Relaxed structures: I41/amd Sn(101) on Pm-3m RuAl(100)

4 cells of Sn(101) on 9 of RuAl(100), with [1-1-1] along [010]; the film is strained by +3.4% and −0.5% in the plane and −1.1% along its normal. The learned potential PET-MAD placed the film on the substrate, for up to three pairs of terminations. DFT then relaxed up to 6 Å on each side of the interface, with the rest of the substrate held and the rest of the film rigid, and the same atoms of each slab alone.

The interface (Al36Ru36Sn40), relaxed in r2SCAN+rVV10:
112
Lattice="-8.9359 0 0 -2.9786 -8.9359 0 0 0 38.4" pbc="T T F"
Al -10.424 -7.445 7.579
Al -7.446 -7.445 7.579
Al -4.467 -7.445 7.579
Al -7.446 -4.467 7.579
Al -4.467 -4.467 7.579
Al -1.488 -4.467 7.579
Al -7.446 -1.488 7.579
Al -4.467 -1.488 7.579
Al -1.488 -1.488 7.579
Ru -8.935 -5.959 8.845
Ru -5.957 -5.959 8.845
Ru -2.978 -5.959 8.845
Ru -8.935 -2.98 8.845
Ru -5.957 -2.98 8.845
Ru -2.978 -2.98 8.845
Ru -8.935 -0.002 8.845
Ru -5.957 -0.002 8.845
Ru -2.978 -0.002 8.845
Al -10.424 -7.447 10.403
Al -7.445 -7.447 10.403
Al -4.467 -7.447 10.403
Al -10.424 -4.468 10.403
Al -7.445 -4.468 10.403
Al -4.467 -4.468 10.403
Al -7.445 -1.49 10.403
Al -4.467 -1.49 10.403
Al -1.488 -1.49 10.403
Ru -8.936 -5.958 11.852
Ru -5.957 -5.958 11.852
Ru -2.978 -5.958 11.852
Ru -8.936 -2.979 11.852
Ru -5.957 -2.979 11.852
Ru -2.978 -2.979 11.852
Ru -5.957 0 11.852
Ru -2.978 0 11.852
Ru 0 0 11.852
Al -10.418 -7.448 13.345
Al -7.453 -7.446 13.345
Al -4.468 -7.445 13.348
Al -7.446 -4.461 13.344
Al -4.472 -4.466 13.348
Al -1.486 -4.46 13.345
Al -7.443 -1.498 13.342
Al -4.471 -1.496 13.347
Al -1.487 -1.494 13.347
Ru -2.966 -5.95 14.822
Ru -8.934 -5.943 14.836
Ru -5.974 -5.949 14.831
Ru -8.926 -2.979 14.843
Ru -5.964 -2.979 14.846
Ru -2.979 -2.978 14.834
Ru -8.919 -0.011 14.821
Ru -5.959 -0.014 14.841
Ru -2.989 -0.005 14.822
Al -7.5 -7.455 16.296
Al -4.451 -7.458 16.273
Al -10.386 -7.44 16.298
Al -10.414 -4.474 16.332
Al -4.458 -4.437 16.293
Al -7.422 -1.492 16.346
Al -4.472 -1.484 16.342
Al -1.502 -1.509 16.294
Al -7.468 -4.468 16.358
Ru -2.974 -8.908 17.723
Ru -5.927 -6.017 17.711
Ru -5.946 -8.909 17.755
Ru -2.999 -5.967 17.759
Ru -8.97 -2.939 17.84
Ru -8.928 -8.914 17.925
Ru -8.956 -5.974 17.903
Ru -5.932 -3.011 17.851
Ru -2.962 -2.99 17.852
Sn -7.261 -7.456 19.505
Sn -10.623 -7.43 19.507
Sn -4.494 -4.741 19.518
Sn -7.434 -4.478 19.503
Sn -4.438 -1.555 19.507
Sn -7.458 -1.488 19.495
Sn -1.476 -1.169 19.526
Sn -1.496 -4.387 19.566
Sn -2.698 -7.011 22.233
Sn -7.347 -6.776 22.304
Sn -3.583 -2.373 22.261
Sn -7.889 -2.329 22.264
Sn -9.594 -4.806 22.428
Sn -4.924 -5.039 22.497
Sn -1.268 -0.548 22.532
Sn -5.675 -0.454 22.903
Sn -10.398 -7.991 24.75
Sn -5.93 -7.991 24.75
Sn -6.674 -3.523 24.75
Sn -2.206 -3.523 24.75
Sn -8.187 -6.052 25.503
Sn -3.719 -6.052 25.503
Sn -8.931 -1.584 25.503
Sn -4.463 -1.584 25.503
Sn -9.927 -4.572 27.589
Sn -5.459 -4.572 27.589
Sn -6.204 -0.104 27.589
Sn -1.736 -0.104 27.589
Sn -6.994 -7.085 28.236
Sn -2.526 -7.085 28.236
Sn -7.739 -2.617 28.236
Sn -3.271 -2.617 28.236
Sn -8.77 -5.569 30.249
Sn -4.301 -5.569 30.249
Sn -5.046 -1.101 30.249
Sn -0.578 -1.101 30.249
Sn -10.218 -8.154 30.796
Sn -5.75 -8.154 30.796
Sn -6.495 -3.686 30.796
Sn -2.027 -3.686 30.796

The strained slab of I41/amd Sn(101) alone (Sn40), relaxed in r2SCAN+rVV10:
40
Lattice="-8.9359 0 0 -2.9786 -8.9359 0 0 0 25.6" pbc="T T F"
Sn -8.386 -5.914 7.265
Sn -3.918 -5.914 7.265
Sn -9.131 -1.446 7.265
Sn -4.663 -1.446 7.265
Sn -9.834 -8.518 7.754
Sn -5.366 -8.518 7.754
Sn -6.11 -4.05 7.754
Sn -1.642 -4.05 7.754
Sn -7.053 -7.015 9.714
Sn -2.585 -7.014 9.714
Sn -7.798 -2.547 9.714
Sn -3.33 -2.547 9.714
Sn -9.37 -5.042 10.38
Sn -4.902 -5.042 10.38
Sn -5.647 -0.574 10.38
Sn -1.179 -0.574 10.38
Sn -10.359 -7.999 12.416
Sn -5.891 -7.999 12.416
Sn -6.635 -3.531 12.416
Sn -2.167 -3.531 12.416
Sn -8.148 -6.06 13.168
Sn -3.68 -6.06 13.168
Sn -8.892 -1.592 13.168
Sn -4.424 -1.592 13.168
Sn -9.888 -4.58 15.254
Sn -5.42 -4.58 15.254
Sn -6.165 -0.112 15.254
Sn -1.697 -0.112 15.254
Sn -6.955 -7.093 15.901
Sn -2.487 -7.093 15.901
Sn -7.7 -2.625 15.901
Sn -3.232 -2.625 15.901
Sn -8.73 -5.577 17.914
Sn -4.263 -5.577 17.914
Sn -5.007 -1.109 17.914
Sn -0.539 -1.109 17.914
Sn -10.179 -8.162 18.461
Sn -5.711 -8.162 18.461
Sn -6.456 -3.694 18.461
Sn -1.988 -3.694 18.461
